Relaxed point defects in NaHf2Au3O6 (C2/m)

Each is one defect in a periodic cell, named by the atoms that it adds and removes. Nearby atoms may have rearranged, and its site needn't be the most stable one. Unless it was free, the lattice is the bulk crystal's, which may come from another functional.

Au in place of one O atom (Au16Hf10Na5O29, charge -3), loosely relaxed in r2SCAN:
60
Lattice="7.6379 0 -6.1939 0 9.9069 0 6.6864 4.9534 6.1753" pbc="T T T"
O 6.871 5.026 -5.275
O 6.676 8.208 -5.185
O 6.543 1.901 -5.074
Au 6.658 5.027 -3.263
Au 10.496 9.948 -3.262
Au 6.717 8.284 -3.17
Au 9.5 3.06 -3.122
Au 9.498 6.831 -3.081
Au 6.609 1.743 -3.048
Au 3.883 9.954 -2.971
O 6.44 5.019 -1.251
O 3.949 3.108 -1.055
O 9.734 3.107 -1.11
O 9.686 6.848 -1.054
O 3.839 6.891 -1.1
O 6.798 8.219 -1.135
O 9.231 9.964 -1.148
O 12.039 4.952 -1.025
O 12.535 7.853 -1.041
O 6.66 11.634 -1.009
O 3.743 9.938 -0.935
O 12.406 11.793 -0.832
Hf 2.717 1.645 -0.164
Hf 5.7 6.695 -0.244
Hf 5.809 3.429 -0.072
Na 8.618 5.032 -0.132
Hf 8.612 8.379 -0.108
Na 11.393 9.95 -0.074
Hf 8.566 11.604 -0.107
Hf 14.269 8.315 -0.047
Hf 11.429 6.591 0.105
Hf 2.787 8.344 0.141
Hf 11.462 13.211 0.098
Na 2.898 4.946 0.327
Na 5.741 9.911 0.298
O 7.624 3.284 0.756
O 1.814 9.988 0.754
O 5.127 5.106 0.916
O 7.482 6.892 0.896
O 4.669 7.932 0.98
O 10.377 8.134 1.013
O 1.612 3.016 1.053
O 1.713 6.841 1.102
O 8.014 9.959 1.079
O 10.286 11.789 1.059
O 10.687 4.984 1.168
Au 4.416 12.074 1.838
Au 7.588 6.855 2.92
Au 4.86 4.863 3.067
Au 4.707 7.718 3.059
Au 10.489 8.175 3.079
Au 10.412 11.764 3.072
Au 6.817 12.627 3.078
Au 8.078 9.912 3.181
Au 5.428 10.273 3.486
O 7.668 6.937 4.956
O 7.89 13.041 5.117
O 7.686 9.898 5.264
Na 6.608 4.977 5.821
Hf 6.69 11.644 5.942

Au in place of one O atom (Au16Hf10Na5O29, charge -2, atomic moments summing to 0.8 μB), loosely relaxed in r2SCAN:
60
Lattice="7.6379 0 -6.1939 0 9.9069 0 6.6864 4.9534 6.1753" pbc="T T T"
O 6.884 5.017 -5.241
O 6.644 8.175 -5.168
O 6.525 1.879 -5.104
Au 6.653 5.025 -3.23
Au 6.702 8.26 -3.151
Au 6.604 1.746 -3.073
Au 9.476 3.068 -3.134
Au 9.48 6.806 -3.107
Au 10.426 10.085 -3.088
Au 3.896 9.944 -3.043
O 6.419 5.047 -1.212
O 9.239 9.959 -1.156
O 3.953 3.121 -1.077
O 9.705 3.12 -1.119
O 12.1 4.945 -1.098
O 9.658 6.824 -1.078
O 3.869 6.855 -1.11
O 12.515 7.923 -1.057
O 6.779 8.208 -1.11
O 3.718 9.937 -1.019
O 6.676 11.657 -1.032
O 12.42 11.765 -0.865
Hf 2.734 1.65 -0.208
Hf 5.703 6.703 -0.174
Hf 5.812 3.421 -0.106
Hf 8.609 8.36 -0.112
Hf 8.566 11.607 -0.09
Na 8.61 5.03 -0.048
Hf 11.426 6.588 0.03
Hf 2.783 8.324 0.041
Hf 14.267 8.315 -0.036
Na 11.401 9.947 -0.014
Hf 11.465 13.198 0.032
Na 2.896 4.939 0.317
Na 5.731 9.921 0.262
O 7.6 3.253 0.801
O 1.992 9.978 0.847
O 7.492 6.902 0.931
O 1.614 3.002 1.04
O 5.161 5.093 0.998
O 4.618 7.965 0.999
O 10.377 8.095 0.995
O 10.303 11.805 1.041
O 10.724 4.979 1.1
O 1.724 6.853 1.073
O 8.034 9.949 1.065
Au 4.405 12.097 1.849
Au 7.589 6.838 2.954
Au 4.876 4.932 3.058
Au 4.655 7.783 3.067
Au 10.502 8.151 3.056
Au 10.437 11.762 3.057
Au 6.832 12.565 3.056
Au 8.105 9.894 3.176
Au 5.454 10.284 3.349
O 7.641 6.884 4.988
O 7.813 13.084 5.116
O 7.65 9.893 5.25
Hf 6.679 11.635 5.964
Na 6.635 4.998 6.076

Au in place of one Hf atom (Au16Hf9Na5O30, charge -3), loosely relaxed in r2SCAN:
60
Lattice="7.6379 0 -6.1939 0 9.9069 0 6.6864 4.9534 6.1753" pbc="T T T"
Au 7.636 3.258 -6.119
O 6.574 8.22 -5.182
O 6.334 1.496 -4.97
O 6.744 5.355 -4.993
Au 3.816 3.172 -3.093
Au 9.655 3.156 -3.07
Au 3.822 6.697 -3.099
Au 9.52 6.727 -3.093
Au 6.67 8.23 -3.14
Au 3.824 9.87 -3.094
Au 9.586 9.912 -3.104
Au 6.622 1.644 -3.012
Au 6.61 5.082 -3.038
O 4.012 3.101 -1.06
O 12.093 4.954 -1.097
O 3.91 6.768 -1.061
O 6.773 8.075 -1.094
O 12.212 8.054 -1.148
O 9.305 9.912 -1.08
O 12.512 11.818 -1.082
O 9.647 3.087 -1.032
O 6.444 4.901 -1.02
O 9.578 6.733 -1.049
O 3.724 9.851 -1.042
O 6.829 11.767 -1
Hf 5.716 6.593 -0.064
Hf 8.594 8.232 -0.07
Hf 2.85 1.662 -0.045
Na 2.794 4.933 -0.007
Na 8.576 4.933 -0.036
Hf 11.477 6.623 0.008
Hf 2.87 8.281 -0.024
Na 5.757 9.882 0.023
Na 11.53 9.89 -0.017
Hf 8.611 11.548 0.012
Hf 11.463 13.242 0.03
Hf 5.731 3.272 0.081
O 10.613 4.915 1.03
O 7.487 6.812 0.975
O 4.691 8.026 1.014
O 10.328 8.061 1.045
O 7.895 9.87 1.016
O 4.749 11.668 1.032
O 10.404 11.731 1.04
O 2.137 3.092 1.133
O 7.563 3.111 1.074
O 5.021 4.965 1.058
O 1.806 6.85 1.065
O 2.221 9.906 1.071
Au 7.716 6.59 2.984
Au 7.701 10.007 3.042
Au 4.734 4.968 3.08
Au 4.686 8.105 3.056
Au 4.82 11.683 3.075
Au 7.661 13.165 3.118
O 8.01 6.433 4.933
O 7.53 10.222 5.007
O 7.775 13.143 5.154
Na 6.691 5.047 6.156
Hf 6.686 11.563 6.167

Au in place of one Hf atom (Au16Hf9Na5O30, charge -1), relaxed in r2SCAN:
60
Lattice="7.6379 0 -6.1939 0 9.9069 0 6.6864 4.9534 6.1753" pbc="T T T"
Na 7.623 9.934 -6.042
O 7 4.907 -5.179
O 6.52 8.046 -5.142
O 6.267 1.406 -4.897
Au 9.5 3.163 -3.144
Au 6.73 4.887 -3.145
Au 3.832 6.756 -3.089
Au 9.567 6.76 -3.105
Au 6.654 8.1 -3.115
Au 9.623 9.941 -3.085
Au 6.586 1.598 -2.964
O 9.652 3.029 -1.104
O 3.97 3.124 -1.069
O 12.134 4.917 -1.088
O 6.401 4.957 -1.098
O 9.657 6.774 -1.076
O 3.954 6.872 -1.05
O 6.798 8.036 -1.078
O 3.579 9.935 -1.089
O 9.333 9.91 -1.069
O 12.53 11.737 -1.074
O 12.597 8.019 -0.99
O 6.803 11.765 -0.971
Hf 2.884 1.674 -0.06
Na 8.573 4.937 -0.122
Na 2.847 4.991 -0.091
Hf 8.614 8.231 -0.067
Au 0.089 3.249 0.009
Hf 5.744 3.323 0.032
Hf 5.729 6.621 0.003
Hf 2.867 8.296 0.019
Na 5.731 9.907 0.011
Na 11.534 9.856 0.002
Hf 8.601 11.544 0.028
Hf 11.447 13.184 -0.028
Hf 11.48 6.541 0.05
O 1.87 3.183 1.007
O 10.585 4.868 0.986
O 7.521 6.816 1.04
O 10.365 8.042 1.03
O 7.864 9.859 0.972
O 10.392 11.724 1.045
O 4.635 11.785 1.046
O 7.543 3.14 1.07
O 5.02 4.976 1.058
O 1.814 6.855 1.06
O 4.673 8.062 1.092
O 2.245 9.968 1.086
Au 10.41 4.931 3.03
Au 7.729 10.062 2.979
Au 4.751 4.946 3.086
Au 7.615 6.746 3.094
Au 10.489 8.127 3.067
Au 4.768 11.694 3.086
Au 7.639 13.203 3.127
Au 4.844 8.092 3.156
O 7.616 10.359 4.92
O 7.717 6.705 5.14
O 7.753 13.18 5.186
Hf 6.732 11.567 6.13

Au in place of one Hf atom (Au16Hf9Na5O30, charge -2, atomic moments summing to 1 μB), relaxed in r2SCAN:
60
Lattice="7.6379 0 -6.1939 0 9.9069 0 6.6864 4.9534 6.1753" pbc="T T T"
O 6.587 8.248 -5.192
O 6.489 1.673 -5.083
O 6.714 5.435 -4.945
Au 6.67 1.737 -3.073
Au 9.539 3.135 -3.136
Au 3.82 3.174 -3.078
Au 9.539 6.741 -3.099
Au 6.679 8.261 -3.137
Au 3.883 9.876 -3.062
Au 9.582 9.898 -3.101
Au 6.593 5.118 -3.007
O 9.665 3.105 -1.08
O 12.078 4.984 -1.101
O 3.916 6.755 -1.063
O 9.635 6.804 -1.057
O 6.785 8.094 -1.083
O 12.361 8.096 -1.081
O 9.311 9.913 -1.075
O 12.506 11.821 -1.074
O 3.989 3.094 -1.043
O 6.463 4.893 -1
O 3.756 9.823 -1.013
O 6.804 11.762 -1.033
Hf 2.853 1.613 -0.057
Hf 5.723 6.589 -0.075
Na 2.791 4.908 0.002
Na 8.597 4.948 -0.041
Hf 11.457 6.627 0.016
Hf 2.882 8.25 -0.002
Au 14.265 8.209 -0.018
Hf 8.588 8.26 -0.032
Na 11.507 9.918 0.04
Hf 8.607 11.567 -0.037
Hf 14.302 11.568 -0.009
Hf 11.468 13.248 0.019
Hf 5.727 3.275 0.078
Na 5.76 9.887 0.09
O 1.874 3.048 1.032
O 7.503 6.802 0.96
O 10.377 11.784 1.035
O 7.557 3.094 1.06
O 5.008 4.962 1.055
O 10.691 4.962 1.058
O 1.799 6.813 1.059
O 4.69 7.988 1.052
O 10.351 8.068 1.057
O 2.215 9.878 1.075
O 7.922 9.908 1.059
O 4.704 11.703 1.055
Au 7.747 6.537 2.953
Au 4.707 4.979 3.072
Au 4.754 8.101 3.092
Au 7.643 9.919 3.098
Au 4.782 11.707 3.089
Au 10.495 11.683 3.071
Au 7.665 13.097 3.101
O 8.069 6.347 4.888
O 7.405 10.004 5.104
O 7.805 13.059 5.132
Na 6.702 5.017 6.084

One Na vacancy (Au36Hf24Na11O72, charge -1), relaxed in r2SCAN:
143
Lattice="-1.9134 0 -12.3655 -7.6379 -9.9069 6.1939 -7.6379 9.9069 6.1939" pbc="T T T"
Au -5.722 0.001 -9.259
O -5.619 -3.109 -7.224
O -2.753 -1.84 -7.213
O -5.984 0 -7.231
O -2.755 1.841 -7.216
O -5.62 3.111 -7.225
Na -6.695 -4.972 -6.172
Hf -6.687 -1.655 -6.173
Na -3.82 0 -6.163
Hf -6.688 1.656 -6.177
Na -6.695 4.973 -6.172
O -10.677 -7.976 -5.081
O -7.767 -6.815 -5.109
O -10.24 -4.951 -5.111
O -7.759 -3.105 -5.124
O -4.897 -1.857 -5.127
O -10.625 -1.848 -5.123
O -7.382 0.001 -5.111
O -1.651 0.001 -5.126
O -10.626 1.849 -5.124
O -4.897 1.857 -5.13
O -7.758 3.105 -5.123
O -10.24 4.953 -5.11
O -7.766 6.814 -5.108
O -10.675 7.975 -5.078
Au -10.53 -8.11 -3.061
Au -7.645 -6.732 -3.074
Au -10.504 -4.952 -3.085
Au -4.776 -4.953 -3.086
Au -13.364 -3.181 -3.072
Au -7.645 -3.178 -3.08
Au -10.504 -1.773 -3.08
Au -4.776 -1.787 -3.082
Au -7.64 0.001 -3.083
Au -1.957 0.001 -3.109
Au -10.509 1.774 -3.08
Au -4.78 1.786 -3.083
Au -13.361 3.182 -3.073
Au -7.64 3.179 -3.08
Au -10.503 4.952 -3.084
Au -4.776 4.954 -3.086
Au -7.649 6.731 -3.073
Au -10.524 8.109 -3.059
O -10.763 -4.953 -1.053
O -5.034 -4.952 -1.057
O -13.635 -0.001 -1.059
O -7.898 0 -1.054
O -2.284 -0.001 -1.109
O -10.763 4.954 -1.052
O -5.034 4.953 -1.057
O -7.524 -6.793 -1.033
O -13.243 -3.097 -1.032
O -7.523 -3.1 -1.038
O -4.658 -1.863 -1.041
O -10.385 -1.842 -1.036
O -10.386 1.844 -1.037
O -4.659 1.864 -1.044
O -13.243 3.098 -1.032
O -7.523 3.102 -1.038
O -7.523 6.795 -1.032
Hf -8.595 -8.253 0.008
Hf -11.461 -6.599 0.011
Hf -5.728 -6.599 0.012
Na -8.595 -4.945 0.01
Hf -11.468 -3.296 0.009
Hf -5.722 -3.296 0.011
Hf -8.594 -1.651 0.013
Hf -14.355 -1.633 0.023
Hf -2.834 -1.631 0.005
Na -11.472 0.001 0.027
Na -5.718 0.001 -0.005
Hf -14.355 1.633 0.017
Hf -2.835 1.633 -0.002
Hf -8.595 1.652 0.009
Hf -11.468 3.297 0.011
Hf -5.722 3.297 0.012
Na -8.594 4.947 0.012
Hf -11.461 6.6 0.01
Hf -5.728 6.6 0.01
Hf -8.594 8.254 0.013
O -9.666 -6.794 1.054
O -12.156 -4.952 1.078
O -6.426 -4.953 1.074
O -9.666 -3.101 1.059
O -3.946 -3.097 1.054
O -12.53 -1.864 1.065
O -6.803 -1.843 1.059
O -14.906 0.001 1.13
O -9.292 0.001 1.076
O -3.554 0.002 1.081
O -6.804 1.844 1.058
O -12.531 1.864 1.063
O -9.666 3.101 1.06
O -3.946 3.097 1.053
O -12.156 4.953 1.079
O -6.426 4.954 1.074
O -9.666 6.794 1.055
Au -6.665 -8.108 3.08
Au -9.542 -6.731 3.094
Au -6.687 -4.952 3.105
Au -9.55 -3.178 3.102
Au -3.829 -3.182 3.095
Au -12.41 -1.786 3.105
Au -6.681 -1.774 3.102
Au -15.233 -0.001 3.13
Au -9.55 0 3.105
Au -12.414 1.787 3.104
Au -6.686 1.774 3.102
Au -9.545 3.179 3.102
Au -3.826 3.182 3.094
Au -6.686 4.953 3.106
Au -9.544 6.732 3.096
Au -6.66 8.111 3.082
O -6.514 -7.974 5.099
O -9.423 -6.814 5.13
O -6.949 -4.952 5.132
O -9.431 -3.104 5.145
O -6.563 -1.848 5.146
O -15.538 -0.001 5.147
O -9.807 0 5.133
O -6.564 1.849 5.144
O -12.292 1.858 5.149
O -9.431 3.106 5.146
O -6.949 4.952 5.133
O -9.423 6.816 5.132
O -6.513 7.977 5.102
O -12.292 -1.856 5.151
Hf -7.638 -6.647 6.195
Na -10.495 -4.972 6.194
Hf -7.638 -3.315 6.192
Hf -10.502 -1.655 6.199
Na -13.369 0.001 6.185
Na -7.638 0.001 6.194
Hf -10.502 1.656 6.196
Hf -7.638 3.316 6.195
Na -10.495 4.973 6.194
Hf -7.638 6.648 6.192
O -11.57 -3.11 7.246
O -14.435 -1.84 7.237
O -14.436 1.84 7.235
O -11.571 3.11 7.246
O -11.205 0.001 7.253
Au -11.469 -0.001 9.281
